Relaxed point defects in Zr8N7 (C2/m)

Each is one defect in a periodic cell, named by the atoms that it adds and removes. Nearby atoms may have rearranged, and its site needn't be the most stable one. Unless it was free, the lattice is the bulk crystal's, which may come from another functional.

One interstitial S atom (N35SZr40), relaxed in r2SCAN with the lattice free:
76
Lattice="7.5397 3.2595 -5.3128 -9.3916 -0.0003 -5.3106 -5.6449 9.7857 0.0035" pbc="T T T"
Zr -3.739 3.256 -9.295
Zr -6.559 8.114 -9.273
Zr -3.741 9.781 -9.292
Zr -6.539 11.436 -9.271
Zr -0.833 4.75 -9.206
Zr -3.894 6.512 -9.203
N -5.566 3.253 -8.024
N -2.781 4.882 -7.992
N 0.035 6.515 -7.965
N -8.453 8.146 -7.968
N -2.797 8.156 -7.982
N -5.616 9.772 -7.968
N -8.433 11.416 -7.987
N -2.798 11.387 -7.976
N 0.043 3.213 -7.93
N -5.675 6.523 -7.935
Zr -7.348 3.265 -6.756
Zr -4.683 1.663 -6.687
Zr 3.82 3.253 -6.699
Zr -4.693 4.843 -6.67
Zr 0.959 4.923 -6.669
Zr -7.503 6.52 -6.664
Zr -1.814 6.519 -6.682
Zr -10.348 8.126 -6.685
Zr 0.959 8.111 -6.664
Zr -4.703 8.197 -6.667
Zr -7.458 9.783 -6.69
Zr -4.708 11.375 -6.693
Zr -1.863 3.24 -6.643
Zr -1.867 9.791 -6.635
N -6.562 1.62 -5.326
S -9.391 3.259 -5.323
N -3.745 3.259 -5.328
N -6.57 4.895 -5.315
N -0.925 4.888 -5.324
N 4.72 4.882 -5.334
N -9.4 6.525 -5.319
N 1.895 6.518 -5.321
N -6.577 8.142 -5.325
N -12.213 8.151 -5.321
N -0.925 8.163 -5.328
N -3.747 9.781 -5.323
N -6.57 11.399 -5.318
N -0.918 11.42 -5.32
Zr -2.809 1.666 -3.984
Zr -5.62 3.26 -3.99
Zr -0.036 3.258 -3.966
Zr -2.809 4.853 -3.98
Zr 2.843 4.934 -3.978
Zr 0.013 6.537 -4.005
Zr -8.436 8.125 -3.951
Zr -2.787 8.188 -3.952
Zr -5.628 9.772 -4.01
Zr -0.037 9.779 -3.955
Zr -2.792 11.365 -3.978
Zr -8.383 5.018 -3.89
Zr -5.67 6.524 -3.949
Zr -11.313 9.771 -3.949
N -4.699 1.631 -2.669
N 0.947 1.621 -2.667
N -1.885 3.261 -2.684
N -4.691 4.886 -2.667
N 0.931 4.895 -2.657
N -1.893 6.564 -2.719
N -4.697 8.175 -2.669
N -7.531 9.742 -2.711
N -1.879 9.79 -2.677
N -7.504 6.561 -2.622
Zr -1.007 1.499 -1.446
Zr -1.017 5.027 -1.442
Zr -3.721 6.532 -1.383
Zr -6.598 8.178 -1.381
Zr -3.754 9.781 -1.353
Zr -3.77 3.257 -1.346
N -2.828 4.897 -0.01
N -5.634 9.778 -0.013
